Relaxed surfaces of ThSiO4 (I41/a)

Miller indices refer to the conventional cell with roughly a = 5.0 Å, c = 11.4 Å. A slab's termination, or an adsorbate's site, needn't be the most stable one. Unless it was free, the lattice is the bulk crystal's, which may come from another functional.

A (001) slab (16 O, 4 Si and 4 Th atoms), relaxed in r2SCAN:
24
Lattice="5.0018 0 0 0 5.0018 0 0 0 26.0139" pbc="T T F"
O 3.333 2.597 7.867
O 1.669 4.906 7.867
Th 0 1.25 8.694
Si 2.501 3.751 8.664
O 1.286 3.001 9.538
O 3.715 4.501 9.538
O 1.25 0.578 10.711
O 3.752 1.923 10.711
Si 2.501 1.25 11.552
Th 0 3.751 11.566
O 3.154 0.012 12.417
O 1.848 2.489 12.417
O 0.653 0.012 13.596
O 4.349 2.489 13.596
Th 2.501 3.751 14.448
Si 0 1.25 14.462
O 3.751 0.578 15.303
O 1.251 1.923 15.303
O 3.787 3.001 16.476
O 1.215 4.501 16.476
Th 2.501 1.25 17.32
Si 0 3.751 17.35
O 0.832 2.597 18.147
O 4.17 4.906 18.147

A (103) slab (32 O, 8 Si and 8 Th atoms), relaxed in r2SCAN:
48
Lattice="5.0018 0 0 -2.5009 9.4702 0 0 0 27.6363" pbc="T T F"
O 3.36 2.216 8.021
O -0.157 9.112 8.02
O -0.82 6.253 8.166
Si 3.142 0.823 8.733
Th 3.705 4.294 8.864
O 0.806 3.323 9.002
Th -1.369 7.912 9.443
O 4.434 0.204 9.544
O 2.213 6.091 9.906
O 2.109 1.115 10.126
Si 1.288 2.588 10.343
O 2.549 3.511 10.844
O -0.181 5.206 10.905
O 0.54 7.709 11.035
Si 1.133 6.175 11.118
O 0.082 2.359 11.412
Th 3.794 0.376 11.923
O -1.862 8.451 11.97
O 1.86 5.755 12.533
Th 3.734 4.162 12.724
O 2.513 2.119 13.152
Si -1.261 7.954 13.425
O -0.669 6.425 13.543
O 0.004 8.95 13.738
O -0.004 1.193 13.898
O 0.669 3.717 14.094
Si 1.261 2.189 14.211
O 2.489 8.023 14.484
Th 1.267 5.981 14.913
O 3.142 4.387 15.103
Th 3.708 0.296 15.713
O 1.862 1.692 15.666
O -0.082 7.783 16.225
Si 3.869 3.968 16.518
O -0.54 2.433 16.601
O 0.181 4.936 16.732
O 2.453 6.631 16.792
Si -1.288 7.554 17.293
O -2.109 9.028 17.51
O 2.789 4.051 17.73
O 3.069 0.468 18.092
Th 1.369 2.23 18.193
O -0.806 6.82 18.635
Th 1.297 5.848 18.772
Si 1.86 9.319 18.903
O 0.82 3.889 19.47
O 0.157 1.03 19.617
O 1.642 7.926 19.616

A (110) slab (24 O, 6 Si and 6 Th atoms), relaxed in r2SCAN:
36
Lattice="6.7752 0 0 -3.0826 6.0333 0 0 0 25.3232" pbc="T T F"
O 0.24 4.551 7.687
O 2.948 3.993 8.083
Th 2.084 5.945 8.228
O 5.34 2.383 8.441
O 0.562 0.365 8.596
Si -0.331 3.531 8.745
O 3.104 0.741 9.337
Si 1.647 0.103 9.721
O 0.845 2.985 9.767
Th 3.364 2.997 9.883
O -1.241 4.455 9.936
O 2.477 5.225 10.449
O 1.27 0.699 11.212
O 4.985 1.58 11.323
Si 5.079 0.003 11.78
Th 0.1 2.923 11.929
O 2.506 3.018 12.272
O 0.598 5.276 12.275
O -1.834 3.774 13.048
O 3.033 6.032 13.051
Th 1.746 0.094 13.394
Si 3.543 3.014 13.544
O 3.636 1.436 14
O 0.577 2.318 14.111
O 3.061 3.825 14.874
Th 5.257 0.019 15.441
O 0.005 4.595 15.387
O 1.001 0.032 15.556
Si 0.199 2.914 15.603
O 5.517 2.275 15.986
Si -0.905 5.519 16.578
O 1.284 2.651 16.727
O 3.281 0.634 16.882
Th 3.454 3.105 17.095
O 2.591 5.057 17.24
O -1.477 4.499 17.636

A (105) slab (40 O, 10 Si and 10 Th atoms), relaxed in r2SCAN:
60
Lattice="5.0018 0 0 -2.5009 13.7751 0 0 0 26.0949" pbc="T T F"
O 0.768 6.43 7.853
O -0.803 9.437 7.891
Th -1.285 7.462 8.23
O -0.164 12.298 8.33
O 2.167 4.17 8.636
O 3.263 1.062 8.861
Si 1.277 5.441 9.068
Si 0.601 13.325 9.289
O 2.197 8.999 9.457
Th -1.407 10.891 9.495
O 2.396 6.405 9.845
O -0.073 5.083 9.943
O 1.912 12.58 9.943
O 0.651 1.865 10.044
Th 3.612 2.971 9.959
O -0.193 7.891 10.244
Si 1.123 8.798 10.671
O -0.446 13.292 10.689
O 0.518 10.31 10.897
Si 1.235 0.935 11.199
O 2.439 4.421 11.698
O 2.551 1.745 11.777
Th 3.709 6.388 11.809
O 1.859 8.113 11.96
O -1.874 10.811 12.009
O 0.088 0.494 12.275
O -0.077 3.399 12.307
Th 1.258 12.206 12.332
Si 1.235 4.242 12.792
O 0.683 5.779 13.027
O -0.683 8.458 13.068
Si -1.235 9.996 13.303
Th 3.744 2.031 13.763
O 0.077 10.839 13.788
O -0.088 13.743 13.82
O 1.874 3.426 14.086
O 3.142 6.124 14.135
Th 1.293 7.85 14.286
O 2.45 12.492 14.318
O 2.563 9.816 14.397
Si -1.235 13.302 14.896
O -0.518 3.928 15.198
O 0.446 0.945 15.406
Si 3.879 5.44 15.424
O 0.193 6.346 15.851
Th 1.39 11.267 16.136
O -0.651 12.372 16.051
O 3.09 1.657 16.152
O 2.606 7.833 16.249
O 0.073 9.154 16.152
Th 1.407 3.346 16.6
O 2.805 5.238 16.638
Si 4.401 0.912 16.806
Si -1.277 8.796 17.027
O 1.738 13.176 17.234
O 2.834 10.068 17.459
O 0.164 1.939 17.765
Th 1.285 6.775 17.865
O 0.803 4.8 18.203
O -0.768 7.808 18.242
